Relaxed crystal structures

BaRh2GeSb (I4mm), relaxed in r2SCAN:
{"group": "I4mm", "cell": {"a": 4.218, "c": 13.128}, "sites": [["Ba", "2a", 0, 0, 0], ["Ge", "2a", 0, 0, 0.3573], ["Sb", "2a", 0, 0, 0.6504], ["Rh", "4b", 0, 0.5, 0.266]]}

BaRh2SnGe (I4mm), relaxed in r2SCAN:
{"group": "I4mm", "cell": {"a": 4.305, "c": 12.377}, "sites": [["Ba", "2a", 0, 0, 0], ["Ge", "2a", 0, 0, 0.3598], ["Sn", "2a", 0, 0, 0.6502], ["Rh", "4b", 0, 0.5, 0.2691]]}

BaRh2SbAs (I4mm), relaxed in r2SCAN:
{"group": "I4mm", "cell": {"a": 4.138, "c": 13.558}, "sites": [["Ba", "2a", 0, 0, 0], ["As", "2a", 0, 0, 0.3671], ["Sb", "2a", 0, 0, 0.6552], ["Rh", "4b", 0, 0.5, 0.2729]]}

BaRh2SnSb (I4mm), relaxed in r2SCAN:
{"group": "I4mm", "cell": {"a": 4.536, "c": 11.92}, "sites": [["Ba", "2a", 0, 0, 0], ["Sn", "2a", 0, 0, 0.3554], ["Sb", "2a", 0, 0, 0.639], ["Rh", "4b", 0, 0.5, 0.2466]]}

BaRh2BiSb (I4mm), relaxed in r2SCAN:
{"group": "I4mm", "cell": {"a": 4.333, "c": 13.699}, "sites": [["Ba", "2a", 0, 0, 0], ["Bi", "2a", 0, 0, 0.3531], ["Sb", "2a", 0, 0, 0.6334], ["Rh", "4b", 0, 0.5, 0.2362]]}

BaRh2SnAs (I4mm), relaxed in r2SCAN:
{"group": "I4mm", "cell": {"a": 4.166, "c": 13.497}, "sites": [["Ba", "2a", 0, 0, 0], ["Sn", "2a", 0, 0, 0.3416], ["As", "2a", 0, 0, 0.6333], ["Rh", "4b", 0, 0.5, 0.2236]]}

BaRh2PbSb (I4mm), relaxed in r2SCAN:
{"group": "I4mm", "cell": {"a": 4.379, "c": 13.321}, "sites": [["Ba", "2a", 0, 0, 0], ["Pb", "2a", 0, 0, 0.3529], ["Sb", "2a", 0, 0, 0.6335], ["Rh", "4b", 0, 0.5, 0.2356]]}

BaRh2PbBi (I4mm), relaxed in r2SCAN:
{"group": "I4mm", "cell": {"a": 4.628, "c": 12.251}, "sites": [["Ba", "2a", 0, 0, 0], ["Pb", "2a", 0, 0, 0.3589], ["Bi", "2a", 0, 0, 0.6383], ["Rh", "4b", 0, 0.5, 0.2485]]}

BaMg2CdIn (I4mm), relaxed in r2SCAN:
{"group": "I4mm", "cell": {"a": 4.92, "c": 12.283}, "sites": [["Ba", "2a", 0, 0, 0], ["Cd", "2a", 0, 0, 0.3806], ["In", "2a", 0, 0, 0.6146], ["Mg", "4b", 0, 0.5, 0.2457]]}

BaMg2HgCd (I4mm), relaxed in r2SCAN:
{"group": "I4mm", "cell": {"a": 4.721, "c": 12.938}, "sites": [["Ba", "2a", 0, 0, 0], ["Cd", "2a", 0, 0, 0.384], ["Hg", "2a", 0, 0, 0.6144], ["Mg", "4b", 0, 0.5, 0.2461]]}

BaMg3In (I4mm), relaxed in r2SCAN:
{"group": "I4mm", "cell": {"a": 5.005, "c": 12.374}, "sites": [["Ba", "2a", 0, 0, 0], ["Mg", "2a", 0, 0, 0.3832], ["In", "2a", 0, 0, 0.6148], ["Mg", "4b", 0, 0.5, 0.2374]]}

BaMg2AgIn (I4mm), relaxed in r2SCAN:
{"group": "I4mm", "cell": {"a": 4.78, "c": 12.444}, "sites": [["Ba", "2a", 0, 0, 0], ["Ag", "2a", 0, 0, 0.3824], ["In", "2a", 0, 0, 0.6128], ["Mg", "4b", 0, 0.5, 0.254]]}
